Relaxed surfaces of Gd3Al5O12 (Ia-3d)

Miller indices refer to the conventional cell with roughly a = 12.1 Å. A slab's termination, or an adsorbate's site, needn't be the most stable one. Unless it was free, the lattice is the bulk crystal's, which may come from another functional.

A (100) slab (40 Al, 24 Gd and 96 O atoms), relaxed in r2SCAN with the first 68 atoms held:
160
Lattice="12.1069 0 0 0 12.1069 0 0 0 27.4869" pbc="T T F"
O 3.411 1.231 11.637
O 8.696 4.823 11.637
O 2.643 7.284 11.637
O 9.464 10.876 11.637
O 7.284 2.433 11.846
O 4.823 3.62 11.846
O 10.876 8.487 11.846
O 1.231 9.673 11.846
Gd 1.513 0 12.23
Al 4.54 0 12.23
Gd 7.567 0 12.23
Al 10.594 0 12.23
Al 3.027 3.027 12.23
Al 9.08 3.027 12.23
Al 1.513 6.053 12.23
Gd 4.54 6.053 12.23
Al 7.567 6.053 12.23
Gd 10.594 6.053 12.23
Al 3.027 9.08 12.23
Al 9.08 9.08 12.23
O 1.231 2.433 12.614
O 10.876 3.62 12.614
O 4.823 8.487 12.614
O 7.284 9.673 12.614
O 9.464 1.231 12.823
O 2.643 4.823 12.823
O 8.696 7.284 12.823
O 3.411 10.876 12.823
O 5.669 0.593 13.461
O 6.438 5.46 13.461
O 0.384 6.647 13.461
O 11.723 11.514 13.461
Al 0 3.027 13.743
Gd 6.053 3.027 13.743
Gd 0 9.08 13.743
Al 6.053 9.08 13.743
O 3.62 2.643 14.026
O 8.487 3.411 14.026
O 2.433 8.696 14.026
O 9.673 9.464 14.026
O 1.796 0.384 14.664
O 10.311 5.669 14.664
O 4.258 6.438 14.664
O 7.849 11.723 14.664
O 11.514 1.796 14.873
O 0.593 4.258 14.873
O 6.647 7.849 14.873
O 5.46 10.311 14.873
Al 0 0 15.257
Al 6.053 0 15.257
Al 3.027 1.513 15.257
Gd 9.08 1.513 15.257
Gd 3.027 4.54 15.257
Al 9.08 4.54 15.257
Al 0 6.053 15.257
Al 6.053 6.053 15.257
Al 3.027 7.567 15.257
Gd 9.08 7.567 15.257
Gd 3.027 10.594 15.257
Al 9.08 10.594 15.257
O 6.647 1.796 15.641
O 5.46 4.258 15.641
O 11.514 7.849 15.641
O 0.593 10.311 15.641
O 4.258 0.384 15.85
O 7.849 5.669 15.85
O 1.796 6.438 15.85
O 10.311 11.723 15.85
O 10.216 2.708 7.735
O 1.891 3.345 7.736
Gd 0 9.08 7.824
Al 0 3.026 7.908
O 9.906 8.707 8.034
O 2.201 9.454 8.035
O 10.472 0.1 8.614
O 1.635 5.953 8.613
O 7.844 6.421 8.647
O 4.263 11.74 8.647
Al 9.5 1.539 8.922
O 0.462 1.654 8.891
O 11.646 4.399 8.891
Al 2.607 4.515 8.922
O 5.311 7.62 8.965
O 6.795 10.541 8.965
Al 9.084 7.569 9.137
Al 3.022 10.592 9.137
Gd 3.073 1.542 9.183
Gd 9.033 4.512 9.184
Gd 3.136 7.554 9.164
Gd 8.971 10.607 9.164
Al 5.997 0.048 9.308
O 7.94 0.697 9.28
O 4.166 5.356 9.28
Al 6.109 6.005 9.308
Al 12.076 0.021 9.432
Al 0.031 6.032 9.432
O 5.361 1.775 9.552
O 6.746 4.278 9.552
O 0.374 7.844 9.558
O 11.733 10.316 9.558
O 10.306 6.383 9.728
O 1.801 11.778 9.731
O 9.715 2.633 10.385
O 2.392 3.42 10.385
O 8.509 8.678 10.412
O 3.598 9.483 10.413
Gd 6.054 9.08 10.492
Al 6.053 3.027 10.588
Gd 0 3.027 10.772
Al 0 9.08 10.752
O 6.398 6.579 11.041
O 5.708 11.581 11.041
O 11.731 0.61 11.083
O 0.377 5.443 11.082
O 2.447 2.653 16.408
O 9.67 3.416 16.412
O 3.696 8.73 16.457
O 8.414 9.443 16.504
Al 6.048 3.03 16.756
Gd 6.015 9.097 16.777
Al 12.062 9.088 16.845
Gd 0.033 3.015 16.991
O 11.713 5.407 17.02
O 6.447 11.592 17.039
O 0.478 0.52 17.051
O 5.737 6.737 17.095
O 9.52 7.13 17.615
O 8.644 1.284 17.662
O 3.528 4.858 17.726
O 1.219 8.432 17.811
O 10.75 9.68 17.876
O 4.789 2.585 17.964
O 7.272 3.515 17.993
Al 9.254 8.844 18.015
O 2.769 10.752 17.989
Al 2.914 3.045 18.077
Al 9.237 3.008 18.085
Al 2.842 8.918 18.067
Gd 7.603 5.936 18.237
Gd 4.561 0.081 18.28
Al 7.482 0.219 18.309
Al 4.562 6.134 18.341
Al 1.538 0.016 18.427
Al 10.638 5.88 18.355
Gd 1.405 6.078 18.398
Gd 10.735 12.073 18.402
O 10.758 2.256 18.57
O 1.403 3.77 18.588
O 2.75 1.289 18.755
O 9.374 4.698 18.797
O 3.497 7.452 18.837
O 7.8 8.382 19.011
O 5.475 10.027 18.989
O 8.307 11.02 19.198
O 6.365 0.967 19.468
O 5.724 5.351 19.47
O 11.747 6.412 19.517
Al 7.077 9.856 19.498
O 0.335 11.698 19.548
Gd 5.969 3.143 19.701

A (110) slab (40 Al, 24 Gd and 96 O atoms), relaxed in r2SCAN:
160
Lattice="10.4849 0 0 -3.495 9.8852 0 0 0 32.5017" pbc="T T F"
O 0.264 0.188 7.977
O 7.407 4.661 8.108
O 4.259 6.2 8.13
Al 5.075 7.67 8.105
O 4.385 9.284 8.212
O 1.427 9.129 8.252
O 3.315 2.373 8.495
Al 6.236 0.154 8.848
Al 9.298 0.512 8.764
Gd -1.128 4.361 8.786
Gd 2.744 4.637 8.832
O -1.229 8.282 8.823
O 8.799 2.15 8.869
Gd 1.935 0.735 9.136
Al 0.452 8.027 9.119
O 6.074 1.886 9.226
O 0.704 6.238 9.201
O 0.989 3.403 9.263
O 6.324 7.433 9.275
Gd 6.192 5.082 9.713
Al 4.47 2.263 9.794
Al -2.459 7.587 9.859
O 4.261 3.948 10.365
O 8.307 5.902 10.382
O 9.234 0.006 10.504
O 2.969 9.646 10.55
Gd 7.913 1.889 10.921
O 2.762 6.059 10.868
O 3.964 1.086 11.019
Al 0.69 3.114 10.951
O -0.967 3.651 11.042
Al 1.062 6.433 10.969
O 0.734 8.199 10.988
Gd 4.327 7.997 11.051
O 0.985 1.409 11.227
O -2.357 8.665 11.212
O 7.066 3.883 11.79
O 5.133 5.997 11.882
Al 1.716 9.82 11.9
Al 3.611 4.85 12.001
Al 8.677 4.959 12.024
Al 6.947 9.862 11.98
O 1.89 3.826 12.052
O -0.081 5.918 12.195
O 6.338 1.342 12.641
O 5.775 8.47 12.725
O 9.289 1.267 12.849
O 2.863 8.494 12.83
Gd 2.595 1.764 12.926
Gd -0.887 8.012 12.915
Al 6.095 3.052 13.025
O 4.383 3.487 12.996
O 7.829 6.313 13.016
Al 6.124 6.771 13.099
O 0.568 9.855 13.429
O -2.35 9.792 13.511
O -1.316 4.107 13.698
O 3.018 5.676 13.655
Al 9.585 2.442 14.135
Al 2.622 7.332 14.147
Gd 4.319 9.865 14.116
Gd 0.863 4.886 14.16
O 0.804 2.611 14.572
O 0.934 7.165 14.603
O 6.508 3.482 14.698
O 5.697 6.29 14.742
Al 4.345 0.535 15.116
O 3.323 1.981 15.178
Gd 4.35 4.251 15.197
Gd 7.866 5.523 15.209
O -1.588 7.774 15.198
Al -2.618 9.215 15.158
O 8.57 1.761 15.41
O 3.638 8.027 15.413
O 6.044 0.86 15.529
O 6.156 8.915 15.552
O 2.219 4.273 16.133
O -0.476 5.493 16.114
Al 1.742 2.409 16.247
Al 6.977 2.427 16.24
Al -0.005 7.352 16.252
Al 5.23 7.37 16.26
O 1.271 0.55 16.385
O 0.471 9.216 16.366
O 7.904 3.972 16.948
O 4.296 5.802 16.971
O 5.386 3.085 17.086
O 6.822 6.703 17.089
Gd 9.614 0.58 17.29
O 0.159 2.831 17.302
Al -0.871 4.273 17.341
O 1.576 6.924 17.322
Gd 2.603 9.193 17.302
Al 2.598 5.478 17.384
O 7.444 1.348 17.757
O 4.76 8.425 17.802
O 2.681 2.223 17.897
O -0.943 7.553 17.927
Gd -0.885 9.829 18.34
Al 4.369 2.389 18.353
Gd 6.067 4.922 18.383
Al 7.838 7.385 18.364
O 4.766 0.733 18.845
O -3.063 9.05 18.801
O -0.603 4.849 18.988
O 2.315 4.912 19.07
Al 7.871 1.828 19.4
O 9.577 1.371 19.484
Al 4.348 7.995 19.475
O 2.636 8.43 19.503
Gd 0.861 3.069 19.585
Gd 0.848 6.707 19.573
O 4.61 3.551 19.669
O 7.542 6.21 19.65
O 7.523 3.528 19.774
O 4.59 6.285 19.859
O 1.666 0.975 20.304
O 0.143 8.768 20.447
Al 10.424 0.017 20.476
Al 8.694 4.919 20.52
Al 1.863 9.793 20.498
O 6.88 1.054 20.617
Al 3.464 4.878 20.6
O 5.318 8.826 20.709
O -0.61 3.723 21.287
O -0.762 6.352 21.272
Gd 6.075 3.055 21.449
Al 2.81 1.49 21.53
O 2.482 3.256 21.511
O 2.217 6.029 21.48
Al -1.058 8.057 21.548
O -2.715 8.593 21.457
O 4.51 1.117 21.631
Gd 6.165 6.832 21.578
O 4.716 4.704 21.95
O 7.486 4.949 21.995
O 10.055 0.96 22.117
O 2.513 8.891 22.135
Al -0.712 2.644 22.64
Al 2.722 7.205 22.705
Gd 7.939 0.14 22.786
O 8.071 2.49 23.224
O -0.758 8.345 23.236
O 2.452 1.295 23.298
O 4.326 6.828 23.273
Al 2.2 3.084 23.38
Gd 0.187 5.677 23.363
O 7.051 7.092 23.631
O 0.519 3.339 23.676
Al 4.489 5.096 23.651
Al 7.55 5.454 23.736
Gd -2.875 9.303 23.713
Gd 0.996 9.58 23.667
O 1.567 7.315 24.004
O 3.175 4.186 24.248
O 6.133 4.341 24.287
O 6.006 1.257 24.369
Al 6.822 2.727 24.394
O 5.66 9.603 24.391
O -1.484 5.131 24.522

A (100) slab (40 Al, 24 Gd and 96 O atoms, net moment 0.5 μB), relaxed in r2SCAN with the first 68 atoms held:
160
Lattice="12.1069 0 0 0 12.1069 0 0 0 27.2043" pbc="T T F"
O 8.696 1.231 11.637
O 3.411 4.823 11.637
O 9.464 7.284 11.637
O 2.643 10.876 11.637
O 4.823 2.433 11.846
O 7.284 3.62 11.846
O 1.231 8.487 11.846
O 10.876 9.673 11.846
Al 1.513 0 12.23
Gd 4.54 0 12.23
Al 7.567 0 12.23
Gd 10.594 0 12.23
Al 3.027 3.027 12.23
Al 9.08 3.027 12.23
Gd 1.513 6.053 12.23
Al 4.54 6.053 12.23
Gd 7.567 6.053 12.23
Al 10.594 6.053 12.23
Al 3.027 9.08 12.23
Al 9.08 9.08 12.23
O 10.876 2.433 12.614
O 1.231 3.62 12.614
O 7.284 8.487 12.614
O 4.823 9.673 12.614
O 2.643 1.231 12.823
O 9.464 4.823 12.823
O 3.411 7.284 12.823
O 8.696 10.876 12.823
O 6.438 0.593 13.461
O 5.669 5.46 13.461
O 11.723 6.647 13.461
O 0.384 11.514 13.461
Al 0 3.027 13.743
Gd 6.053 3.027 13.743
Gd 0 9.08 13.743
Al 6.053 9.08 13.743
O 8.487 2.643 14.026
O 3.62 3.411 14.026
O 9.673 8.696 14.026
O 2.433 9.464 14.026
O 10.311 0.384 14.664
O 1.796 5.669 14.664
O 7.849 6.438 14.664
O 4.258 11.723 14.664
O 0.593 1.796 14.873
O 11.514 4.258 14.873
O 5.46 7.849 14.873
O 6.647 10.311 14.873
Al 0 0 15.257
Al 6.053 0 15.257
Gd 3.027 1.513 15.257
Al 9.08 1.513 15.257
Al 3.027 4.54 15.257
Gd 9.08 4.54 15.257
Al 0 6.053 15.257
Al 6.053 6.053 15.257
Gd 3.027 7.567 15.257
Al 9.08 7.567 15.257
Al 3.027 10.594 15.257
Gd 9.08 10.594 15.257
O 5.46 1.796 15.641
O 6.647 4.258 15.641
O 0.593 7.849 15.641
O 11.514 10.311 15.641
O 7.849 0.384 15.85
O 4.258 5.669 15.85
O 10.311 6.438 15.85
O 1.796 11.723 15.85
Al 0 3.027 7.501
Al 6.053 9.08 7.502
Gd 6.053 3.027 7.768
Gd 0 9.08 7.768
O 3.848 2.657 8.025
O 8.259 3.396 8.025
O 2.205 8.71 8.024
O 9.901 9.45 8.024
O 1.774 0.35 8.666
O 10.333 5.704 8.666
O 4.279 6.403 8.665
O 7.828 11.757 8.665
O 11.506 1.787 8.753
O 0.601 4.266 8.753
O 6.655 7.84 8.753
O 5.452 10.32 8.753
Al 3.061 1.5 9.122
Al 9.046 4.554 9.122
Al 2.992 7.553 9.121
Al 9.115 10.607 9.121
Gd 9.035 1.548 9.261
Gd 3.072 4.505 9.261
Gd 9.125 7.602 9.261
Gd 2.982 10.558 9.261
Al 0.068 0.154 9.357
Al 12.039 5.899 9.357
Al 5.986 6.208 9.357
Al 6.121 11.952 9.357
O 6.521 1.755 9.493
O 5.586 4.298 9.493
O 11.639 7.808 9.494
O 0.467 10.352 9.494
O 4.306 0.327 9.636
O 7.801 5.726 9.636
O 1.747 6.381 9.636
O 10.359 11.78 9.636
O 2.451 2.62 10.383
O 9.656 3.433 10.383
O 3.602 8.673 10.382
O 8.505 9.487 10.382
Gd 0 3.027 10.738
Al 6.053 3.027 10.736
Al 0 9.08 10.737
Gd 6.053 9.08 10.741
O 0.392 0.642 11.03
O 11.715 5.411 11.03
O 5.661 6.695 11.03
O 6.446 11.465 11.03
O 9.757 2.665 16.37
O 2.349 3.389 16.37
O 8.411 8.717 16.365
O 3.696 9.443 16.365
Gd 0 3.027 16.94
Al 6.053 3.027 16.864
Al 0 9.08 16.87
O 11.719 0.624 17.001
O 0.388 5.43 17.001
O 6.464 6.642 16.999
Gd 6.053 9.08 16.983
O 5.643 11.518 16.999
O 2.625 7.275 17.639
O 9.482 10.886 17.639
O 3.419 1.254 17.66
O 8.688 4.799 17.66
O 7.368 2.423 17.79
O 4.739 3.631 17.79
O 10.768 8.52 17.797
O 1.339 9.64 17.797
Al 9.047 2.933 18.058
Al 3.06 3.12 18.058
Al 9.064 9.033 18.062
Al 3.043 9.128 18.062
Al 10.593 0.051 18.295
Al 1.514 6.003 18.295
Al 7.577 6.108 18.305
Al 4.53 12.052 18.305
Gd 7.505 0.131 18.372
Gd 4.601 5.923 18.372
Gd 10.679 6.273 18.385
Gd 1.427 11.887 18.385
O 1.557 2.203 18.609
O 10.55 3.85 18.609
O 4.598 8.296 18.575
O 7.509 9.864 18.575
O 9.469 1.311 18.744
O 2.638 4.742 18.744
O 8.692 7.373 18.748
O 3.415 10.788 18.748
O 5.708 0.478 19.439
O 6.399 5.575 19.439
O 0.365 6.555 19.439
O 11.742 11.605 19.439
